Relaxed structures from a DFT study of GeMe4 adsorbed on α-cristobalite SiO2(101) with 4.9 single silanols per nm²

They can include metastable forms and reference structures, such as a clean host or a free molecule. Learned potentials proposed many of the starting structures, and made any amorphous part.

A slab (C4GeH28O64Si32), relaxed in r2SCAN+rVV10 with the first 40 atoms held:
129
Lattice="12.8567 0 0 -2.0524 12.6918 0 0 0 29" pbc="T T F"
H 7.08 2.814 5
H 3.353 5.987 5
H -0.375 9.16 5
H 8.755 12.333 5
H 1.73 0.184 5.474
H 10.859 3.357 5.474
H 7.132 6.53 5.474
H 3.405 9.703 5.474
O 5.86 1.102 6.332
O 2.133 4.275 6.332
O 11.262 7.448 6.332
O 7.535 10.621 6.332
Si 6.589 2.542 6.355
Si 2.862 5.715 6.355
Si -0.866 8.888 6.355
Si 8.264 12.061 6.355
Si 2.254 0.294 6.843
O 9.267 0.518 6.773
Si 11.383 3.467 6.843
O 5.539 3.691 6.773
Si 7.656 6.64 6.843
O 1.812 6.864 6.773
Si 3.929 9.813 6.843
O 10.941 10.037 6.773
O 0 2.816 6.898
O 9.129 5.989 6.898
O 5.402 9.162 6.898
O 1.675 12.335 6.898
Si 5.232 0.017 7.345
O 2.383 1.84 7.29
Si 1.505 3.19 7.345
O 11.512 5.013 7.29
Si 10.634 6.363 7.345
O 7.785 8.186 7.29
Si 6.907 9.536 7.345
O 4.058 11.358 7.29
O 7.806 2.577 7.414
O 4.078 5.75 7.414
O 0.351 8.923 7.414
O 9.48 12.096 7.414
Si 9.108 1.72 7.852
O 10.408 2.677 7.863
Si 5.378 4.893 7.854
O 6.68 5.847 7.863
Si 1.651 8.066 7.851
O 2.953 9.021 7.864
Si 10.775 11.237 7.85
O -0.774 12.188 7.865
O 5.255 0.626 8.84
O 1.529 3.826 8.827
O 10.667 7.006 8.823
O 6.926 10.18 8.822
O 1.462 7.491 9.35
O 10.536 10.661 9.339
O 8.932 1.152 9.353
O 5.186 4.333 9.359
O 0.107 2.137 10.245
O 9.2 5.335 10.216
O 5.468 8.518 10.234
Si 4.604 0.407 10.298
Si 0.87 3.565 10.271
Si 9.986 6.75 10.257
Si 6.256 9.936 10.264
O 1.707 11.715 10.301
O 3.611 1.642 10.612
O -0.162 4.762 10.611
O 8.965 7.952 10.59
O 5.244 11.142 10.61
Si 9.405 1.366 10.889
Si 5.665 4.542 10.894
Si 1.926 7.701 10.886
Si 11.041 10.838 10.866
O -0.349 10.189 11.024
O 10.877 0.755 11.139
O 7.138 3.93 11.128
O 3.401 7.103 11.142
O 9.524 2.934 11.264
O 5.779 6.108 11.278
O 2.03 9.264 11.28
O -1.672 12.396 11.267
O 5.759 0.4 11.427
Si 12.43 1.099 11.381
O 2.029 3.602 11.399
Si 8.684 4.306 11.364
O 11.14 6.754 11.392
Si 4.947 7.486 11.375
O 7.421 9.94 11.386
Si 1.167 10.627 11.369
Si -0.392 5.897 11.744
Si 8.731 9.066 11.745
O 8.344 0.6 11.827
Si 3.36 2.754 11.763
O 4.621 3.761 11.849
O 0.873 6.904 11.822
O 10.009 10.055 11.838
Si 5.052 12.254 11.781
O -0.187 1.779 12.844
O 8.9 5.015 12.819
O 5.157 8.189 12.835
O 1.318 11.314 12.836
H 0.719 1.734 13.178
O 3.013 2.026 13.178
H 9.791 4.943 13.187
O -0.715 5.2 13.181
H 6.068 8.204 13.162
O 8.376 8.328 13.153
H 4.867 10.58 13.245
O 4.903 11.542 13.225
H 8.701 7.428 13.275
H 3.451 1.188 13.362
H -0.324 4.337 13.357
H 2.342 5.501 13.514
H 1.477 10.715 13.575
H 4.014 5.855 13.96
H 2.829 8.912 14.036
H 1.1 8.478 14.061
C 3.031 5.593 14.353
C 1.992 8.625 14.675
H 3.108 4.625 14.852
H 1.804 9.409 15.412
Ge 2.424 6.953 15.612
H 0.023 6.148 15.819
H 4.733 7.694 16.382
C 0.822 6.335 16.537
C 3.847 7.318 16.895
H 1.028 5.409 17.077
H 0.477 7.08 17.255
H 4.121 6.407 17.43
H 3.529 8.063 17.625

A slab (C4GeH28O64Si32), relaxed in r2SCAN+rVV10 with the first 40 atoms held:
129
Lattice="12.8567 0 0 -2.0524 12.6918 0 0 0 29" pbc="T T F"
H 7.08 2.814 5
H 3.353 5.987 5
H -0.375 9.16 5
H 8.755 12.333 5
H 1.73 0.184 5.474
H 10.859 3.357 5.474
H 7.132 6.53 5.474
H 3.405 9.703 5.474
O 5.86 1.102 6.332
O 2.133 4.275 6.332
O 11.262 7.448 6.332
O 7.535 10.621 6.332
Si 6.589 2.542 6.355
Si 2.862 5.715 6.355
Si -0.866 8.888 6.355
Si 8.264 12.061 6.355
Si 2.254 0.294 6.843
O 9.267 0.518 6.773
Si 11.383 3.467 6.843
O 5.539 3.691 6.773
Si 7.656 6.64 6.843
O 1.812 6.864 6.773
Si 3.929 9.813 6.843
O 10.941 10.037 6.773
O 0 2.816 6.898
O 9.129 5.989 6.898
O 5.402 9.162 6.898
O 1.675 12.335 6.898
Si 5.232 0.017 7.345
O 2.383 1.84 7.29
Si 1.505 3.19 7.345
O 11.512 5.013 7.29
Si 10.634 6.363 7.345
O 7.785 8.186 7.29
Si 6.907 9.536 7.345
O 4.058 11.358 7.29
O 7.806 2.577 7.414
O 4.078 5.75 7.414
O 0.351 8.923 7.414
O 9.48 12.096 7.414
Si 9.107 1.719 7.852
O 10.408 2.677 7.863
Si 5.378 4.893 7.854
O 6.68 5.847 7.863
Si 1.651 8.066 7.851
O 2.953 9.021 7.864
Si 10.775 11.237 7.85
O -0.774 12.188 7.865
O 5.255 0.627 8.839
O 1.529 3.827 8.827
O 10.666 7.007 8.822
O 6.925 10.181 8.822
O 10.535 10.662 9.34
O 8.931 1.152 9.353
O 5.187 4.333 9.359
O 1.461 7.492 9.35
O 0.107 2.136 10.244
O 9.199 5.335 10.214
O 5.466 8.519 10.234
Si 4.603 0.408 10.297
Si 0.869 3.565 10.27
Si 9.985 6.75 10.255
Si 6.255 9.937 10.264
O 1.707 11.715 10.298
O 3.61 1.643 10.612
O -0.163 4.762 10.609
O 8.963 7.952 10.589
O 5.242 11.143 10.609
Si 9.404 1.367 10.889
Si 5.664 4.543 10.894
Si 1.924 7.702 10.886
Si 11.039 10.838 10.867
O -0.35 10.191 11.026
O 10.876 0.757 11.14
O 7.137 3.933 11.132
O 3.399 7.105 11.143
O 9.521 2.935 11.265
O 5.777 6.109 11.278
O 2.027 9.265 11.281
O -1.675 12.397 11.268
O 5.759 0.403 11.425
Si 12.429 1.101 11.382
O 2.028 3.603 11.399
Si 8.684 4.308 11.365
O 11.139 6.755 11.391
Si 4.945 7.488 11.376
O 7.42 9.941 11.385
Si 1.167 10.629 11.369
Si -0.394 5.897 11.743
Si 8.729 9.066 11.744
O 8.343 0.6 11.827
Si 3.358 2.755 11.762
O 4.62 3.761 11.849
O 0.871 6.903 11.823
O 10.007 10.054 11.838
Si 5.05 12.255 11.78
O -0.188 1.783 12.843
O 8.904 5.019 12.818
O 5.157 8.192 12.835
O 1.319 11.32 12.834
H 0.719 1.739 13.177
O 3.011 2.025 13.177
H 9.798 4.953 13.181
O -0.719 5.195 13.177
H 6.069 8.204 13.162
O 8.373 8.327 13.151
H 4.875 10.58 13.242
O 4.898 11.542 13.223
H -0.339 4.325 13.344
H 8.693 7.425 13.27
H 3.449 1.186 13.359
H 2.378 5.524 13.492
H 1.484 10.723 13.573
H 4.039 5.888 13.975
H 1.109 8.508 14.036
H 2.838 8.944 14.044
C 3.049 5.62 14.346
C 1.99 8.649 14.665
H 3.122 4.652 14.845
H 1.79 9.426 15.407
Ge 2.407 6.971 15.596
H 0.01 6.143 15.727
H 4.689 7.727 16.423
C 0.781 6.342 16.472
C 3.797 7.335 16.915
H 0.977 5.421 17.023
H 0.405 7.088 17.172
H 4.072 6.421 17.444
H 3.456 8.067 17.647

A slab (C4GeH28O64Si32), relaxed in r2SCAN+rVV10 with the first 40 atoms held:
129
Lattice="12.8567 0 0 -2.0524 12.6918 0 0 0 29" pbc="T T F"
H 7.08 2.814 5
H 3.353 5.987 5
H -0.375 9.16 5
H 8.755 12.333 5
H 1.73 0.184 5.474
H 10.859 3.357 5.474
H 7.132 6.53 5.474
H 3.405 9.703 5.474
O 5.86 1.102 6.332
O 2.133 4.275 6.332
O 11.262 7.448 6.332
O 7.535 10.621 6.332
Si 6.589 2.542 6.355
Si 2.862 5.715 6.355
Si -0.866 8.888 6.355
Si 8.264 12.061 6.355
Si 2.254 0.294 6.843
O 9.267 0.518 6.773
Si 11.383 3.467 6.843
O 5.539 3.691 6.773
Si 7.656 6.64 6.843
O 1.812 6.864 6.773
Si 3.929 9.813 6.843
O 10.941 10.037 6.773
O 0 2.816 6.898
O 9.129 5.989 6.898
O 5.402 9.162 6.898
O 1.675 12.335 6.898
Si 5.232 0.017 7.345
O 2.383 1.84 7.29
Si 1.505 3.19 7.345
O 11.512 5.013 7.29
Si 10.634 6.363 7.345
O 7.785 8.186 7.29
Si 6.907 9.536 7.345
O 4.058 11.358 7.29
O 7.806 2.577 7.414
O 4.078 5.75 7.414
O 0.351 8.923 7.414
O 9.48 12.096 7.414
Si 9.105 1.72 7.851
O 10.407 2.675 7.865
Si 5.373 4.891 7.85
O 6.68 5.842 7.865
Si 1.653 8.066 7.852
O 2.953 9.023 7.862
Si 10.78 11.239 7.855
O -0.774 12.193 7.863
O 5.264 0.661 8.822
O 1.522 3.833 8.822
O 10.656 6.973 8.839
O 6.932 10.173 8.826
O 5.133 4.316 9.339
O 8.915 1.146 9.35
O 1.477 7.498 9.353
O 10.589 10.68 9.36
O 0.059 2.176 10.237
O 5.507 8.483 10.243
O 1.739 11.684 10.213
Si 4.579 0.406 10.254
Si 0.851 3.592 10.264
O 9.16 5.37 10.299
Si 10.004 6.755 10.297
Si 6.269 9.912 10.269
O 3.559 1.609 10.586
O -0.16 4.8 10.608
O 9.011 7.991 10.612
O 5.237 11.11 10.606
Si 9.376 1.357 10.887
Si 5.635 4.493 10.867
Si 1.948 7.716 10.889
Si 11.064 10.891 10.896
O 7.103 3.846 11.027
O 10.849 0.757 11.145
O 3.42 7.105 11.142
O -0.321 10.281 11.135
O 9.479 2.919 11.283
O 5.778 6.052 11.267
O 2.065 9.284 11.262
O -1.68 12.458 11.278
O 5.732 0.409 11.39
Si 12.395 1.143 11.378
O 2.015 3.595 11.386
Si 8.619 4.285 11.37
O 11.159 6.75 11.426
Si 4.973 7.448 11.382
O 7.427 9.95 11.399
Si 1.227 10.657 11.365
Si 3.325 2.721 11.744
Si 5.004 12.243 11.74
O 8.321 0.558 11.823
O 4.602 3.71 11.838
Si -0.353 5.912 11.78
O 0.886 6.95 11.828
Si 8.758 9.102 11.762
O 10.018 10.111 11.851
O -0.254 1.845 12.839
O 8.772 4.977 12.834
O 5.215 8.131 12.842
O 1.451 11.367 12.818
O 2.972 1.98 13.15
H 0.657 1.86 13.167
H -0.541 4.236 13.241
O -0.501 5.198 13.223
H 6.123 8.089 13.175
O 8.411 8.372 13.177
H 2.345 11.302 13.178
O 4.676 11.537 13.172
H 3.289 1.076 13.266
H 5.059 10.669 13.34
H 8.849 7.534 13.359
H 7.739 11.87 13.508
H 8.919 4.379 13.576
H 8.518 2.177 14.022
H 9.382 12.257 14.03
H 10.25 2.594 14.082
C 8.388 11.972 14.377
C 9.381 2.307 14.677
H 8.463 11.004 14.875
H 9.168 3.085 15.415
Ge 9.749 0.62 15.614
H 5.289 12.504 15.646
C 6.034 12.688 16.421
H 11.997 1.359 16.548
C 11.082 0.968 16.995
H 6.201 11.76 16.969
H 7.693 0.739 17.115
H 11.327 0.05 17.53
H 10.711 1.697 17.716

A slab (C4GeH28O64Si32), relaxed in r2SCAN+rVV10 with the first 40 atoms held:
129
Lattice="12.8567 0 0 -2.0524 12.6918 0 0 0 29" pbc="T T F"
H 7.08 2.814 5
H 3.353 5.987 5
H -0.375 9.16 5
H 8.755 12.333 5
H 1.73 0.184 5.474
H 10.859 3.357 5.474
H 7.132 6.53 5.474
H 3.405 9.703 5.474
O 5.86 1.102 6.332
O 2.133 4.275 6.332
O 11.262 7.448 6.332
O 7.535 10.621 6.332
Si 6.589 2.542 6.355
Si 2.862 5.715 6.355
Si -0.866 8.888 6.355
Si 8.264 12.061 6.355
Si 2.254 0.294 6.843
O 9.267 0.518 6.773
Si 11.383 3.467 6.843
O 5.539 3.691 6.773
Si 7.656 6.64 6.843
O 1.812 6.864 6.773
Si 3.929 9.813 6.843
O 10.941 10.037 6.773
O 0 2.816 6.898
O 9.129 5.989 6.898
O 5.402 9.162 6.898
O 1.675 12.335 6.898
Si 5.232 0.017 7.345
O 2.383 1.84 7.29
Si 1.505 3.19 7.345
O 11.512 5.013 7.29
Si 10.634 6.363 7.345
O 7.785 8.186 7.29
Si 6.907 9.536 7.345
O 4.058 11.358 7.29
O 7.806 2.577 7.414
O 4.078 5.75 7.414
O 0.351 8.923 7.414
O 9.48 12.096 7.414
Si 9.105 1.72 7.851
O 10.407 2.675 7.865
Si 5.373 4.891 7.85
O 6.68 5.842 7.865
Si 1.653 8.066 7.852
O 2.953 9.023 7.862
Si 10.78 11.239 7.855
O -0.774 12.193 7.863
O 5.263 0.661 8.822
O 1.521 3.833 8.823
O 10.655 6.972 8.84
O 6.932 10.173 8.826
O 5.133 4.316 9.339
O 8.914 1.146 9.35
O 1.477 7.499 9.353
O 10.589 10.68 9.36
O 0.058 2.176 10.238
O 5.509 8.481 10.242
O 1.739 11.683 10.212
Si 4.579 0.405 10.253
Si 0.851 3.592 10.265
O 9.162 5.369 10.303
Si 10.004 6.754 10.299
Si 6.27 9.911 10.269
O 3.559 1.608 10.586
O -0.16 4.8 10.608
O 9.011 7.989 10.613
O 5.236 11.107 10.604
Si 9.375 1.354 10.887
Si 5.636 4.492 10.867
Si 1.949 7.716 10.889
Si 11.064 10.891 10.896
O 7.103 3.844 11.027
O 10.849 0.754 11.143
O 3.42 7.105 11.141
O -0.32 10.28 11.135
O 9.478 2.916 11.285
O 5.778 6.051 11.268
O 2.066 9.284 11.263
O -1.679 12.457 11.279
O 5.732 0.408 11.389
Si 12.394 1.142 11.378
O 2.015 3.594 11.387
Si 8.619 4.282 11.371
O 11.16 6.75 11.426
Si 4.974 7.447 11.381
O 7.427 9.949 11.399
Si 1.227 10.656 11.364
Si 3.325 2.72 11.744
Si 5.003 12.24 11.739
O 8.321 0.553 11.822
O 4.603 3.709 11.837
Si -0.352 5.912 11.781
O 0.888 6.95 11.828
Si 8.758 9.102 11.763
O 10.018 10.111 11.85
O -0.258 1.843 12.839
O 8.772 4.972 12.837
O 5.216 8.131 12.841
O 1.451 11.368 12.817
H 0.652 1.859 13.169
O 2.973 1.978 13.15
H -0.549 4.238 13.242
O -0.498 5.199 13.224
H 6.123 8.089 13.174
O 8.411 8.373 13.178
H 2.345 11.302 13.177
O 4.674 11.533 13.17
H 3.288 1.074 13.265
H 5.054 10.664 13.337
H 8.852 7.537 13.364
H 7.74 11.855 13.503
H 8.909 4.372 13.58
H 8.499 2.158 14.026
H 9.376 12.255 14.037
H 10.231 2.575 14.097
C 8.383 11.959 14.377
C 9.359 2.285 14.687
H 8.465 10.988 14.87
H 9.141 3.06 15.426
Ge 9.725 0.594 15.617
H 5.267 12.468 15.628
C 6.008 12.647 16.408
H 11.963 1.333 16.578
H 6.176 11.714 16.948
C 11.044 0.937 17.013
H 7.66 0.689 17.108
H 11.287 0.015 17.544
H 10.665 1.66 17.736
